Relaxed surfaces of OSrK3 (Cmcm)

Miller indices refer to the conventional cell with roughly a = 5.1 Å, b = 82.2 Å, c = 5.1 Å. A slab's termination, or an adsorbate's site, needn't be the most stable one. Unless it was free, the lattice is the bulk crystal's, which may come from another functional.

A (010) slab (12 K, 4 O and 4 Sr atoms), relaxed in r2SCAN with the first 10 atoms held:
20
Lattice="5.0494 0 0 0 5.0488 0 0 0 54.2125" pbc="T T F"
K 3.787 0 13.748
K 1.262 2.524 16.76
K 3.787 0 19.75
K 1.262 2.524 22.743
K 3.787 0 25.753
K 1.262 2.524 28.745
K 3.787 0 31.736
K 1.262 2.524 34.748
K 3.787 0 37.765
K 1.262 2.524 40.716
K 3.787 0 7.755
K 1.262 2.524 10.782
O 1.262 2.524 43.722
Sr 1.262 0 43.774
Sr 3.787 2.524 43.774
O 3.787 0 43.979
O 1.262 0 46.241
O 3.787 2.524 46.241
Sr 1.262 2.524 46.309
Sr 3.787 0 46.384

A (010) slab (12 K, 4 O and 4 Sr atoms), relaxed in r2SCAN with the first 13 atoms held:
20
Lattice="5.0494 0 0 0 5.0488 0 0 0 54.3022" pbc="T T F"
K 1.262 0 13.809
K 3.787 2.524 16.8
K 1.262 0 19.792
K 3.787 2.524 22.802
K 1.262 0 25.795
K 3.787 2.524 28.785
K 1.262 0 31.797
K 3.787 2.524 34.815
K 1.262 0 37.765
O 1.262 0 40.805
Sr 1.262 2.524 40.819
Sr 3.787 0 40.888
O 3.787 2.524 41.058
K 1.262 0 7.785
K 3.787 2.524 10.827
O 1.262 2.524 43.224
Sr 1.262 0 43.405
O 3.787 0 43.471
Sr 3.787 2.524 43.471
K 3.787 0 46.626
